Relaxed surfaces of NiTc2O8 (C2/m)

Miller indices refer to the conventional cell with roughly a = 9.6 Å, b = 5.6 Å, c = 5.9 Å, beta = 91.0°. A slab's termination, or an adsorbate's site, needn't be the most stable one. Unless it was free, the lattice is the bulk crystal's, which may come from another functional.

A (001) slab (4 Ni, 32 O and 8 Tc atoms), relaxed in r2SCAN+rVV10:
44
Lattice="5.5447 0 0 -0.1198 9.6722 0 0 0 26.9342" pbc="T T F"
O 2.412 1.379 7.275
O 5.124 6.218 7.274
Tc 2.763 1.631 8.891
Tc -0.069 6.467 8.89
O 4.31 0.94 9.245
O 2.829 3.334 9.192
O 1.477 5.774 9.243
O -0.003 8.169 9.194
O 1.549 0.898 9.872
O 4.261 5.733 9.871
Ni 2.622 4.787 10.534
Ni 5.335 9.624 10.535
O 0.988 3.841 11.231
O 3.701 8.679 11.233
O 3.768 3.789 11.814
O 0.937 8.626 11.816
O 5.223 1.414 11.858
O 2.391 6.251 11.855
Tc 5.306 3.104 12.19
Tc 2.474 7.94 12.19
O 2.386 1.37 13.095
O 5.098 6.209 13.094
O 0.061 3.31 13.84
O 2.774 8.143 13.841
Tc 2.686 1.576 14.745
Tc 5.398 6.412 14.744
O 4.223 0.892 15.12
O 2.768 3.266 15.077
O 1.39 5.726 15.118
O -0.064 8.101 15.079
O 1.459 0.839 15.703
O 4.171 5.674 15.701
Ni 2.537 4.729 16.399
Ni 5.25 9.566 16.401
O 0.898 3.783 17.062
O 3.611 8.62 17.063
O 5.163 1.346 17.742
O 3.682 3.74 17.689
O 2.33 6.183 17.74
O 0.851 8.578 17.691
Tc 5.228 3.05 18.043
Tc 2.396 7.886 18.044
O 0.035 3.301 19.66
O 2.748 8.135 19.66

A (001) slab (6 Ni, 48 O and 12 Tc atoms), relaxed in r2SCAN+rVV10 with the first 26 atoms held:
66
Lattice="5.5447 0 0 -0.1198 9.6722 0 0 0 32.7941" pbc="T T F"
O 2.362 1.383 13.08
O 5.075 6.219 13.08
O 0.085 3.297 13.854
O 2.797 8.133 13.854
Tc 2.685 1.572 14.728
Tc 5.397 6.408 14.728
O 4.211 0.856 15.073
O 2.807 3.254 15.073
O 1.379 5.692 15.073
O -0.026 8.09 15.073
O 1.458 0.854 15.693
O 4.171 5.69 15.693
Ni 2.535 4.732 16.397
Ni 5.248 9.568 16.397
O 0.9 3.774 17.101
O 3.613 8.61 17.101
O 5.096 1.374 17.721
O 3.692 3.772 17.722
O 2.264 6.21 17.721
O 0.86 8.609 17.722
Tc 5.218 3.056 18.067
Tc 2.386 7.892 18.067
O 2.274 1.331 18.94
O 4.986 6.167 18.94
O -0.004 3.245 19.714
O 2.709 8.081 19.714
O 2.412 1.383 7.294
O 5.125 6.22 7.294
Tc 2.775 1.624 8.91
Tc -0.057 6.46 8.91
O 2.865 3.325 9.216
O 0.033 8.162 9.216
O 4.315 0.913 9.253
O 1.482 5.749 9.253
O 1.555 0.904 9.894
O 4.268 5.74 9.894
Ni 2.632 4.78 10.552
Ni 5.345 9.616 10.552
O 1.006 3.821 11.242
O 3.718 8.657 11.242
O 3.789 3.804 11.841
O 0.957 8.641 11.841
O 5.205 1.41 11.87
O 2.373 6.246 11.87
Tc 5.319 3.098 12.205
Tc 2.486 7.934 12.205
Tc 2.584 1.531 20.589
Tc 5.297 6.367 20.589
O 2.698 3.218 20.924
O 5.41 8.054 20.924
O 4.114 0.824 20.953
O 1.282 5.66 20.953
O 1.352 0.808 21.553
O 4.065 5.644 21.553
Ni 2.439 4.684 22.242
Ni 5.151 9.52 22.242
O 0.803 3.724 22.901
O 3.516 8.561 22.9
O 3.588 3.715 23.542
O 0.756 8.551 23.541
O 5.038 1.303 23.578
O 2.205 6.139 23.579
Tc 5.128 3.004 23.885
Tc 2.296 7.84 23.885
O 5.491 3.245 25.5
O 2.658 8.081 25.5
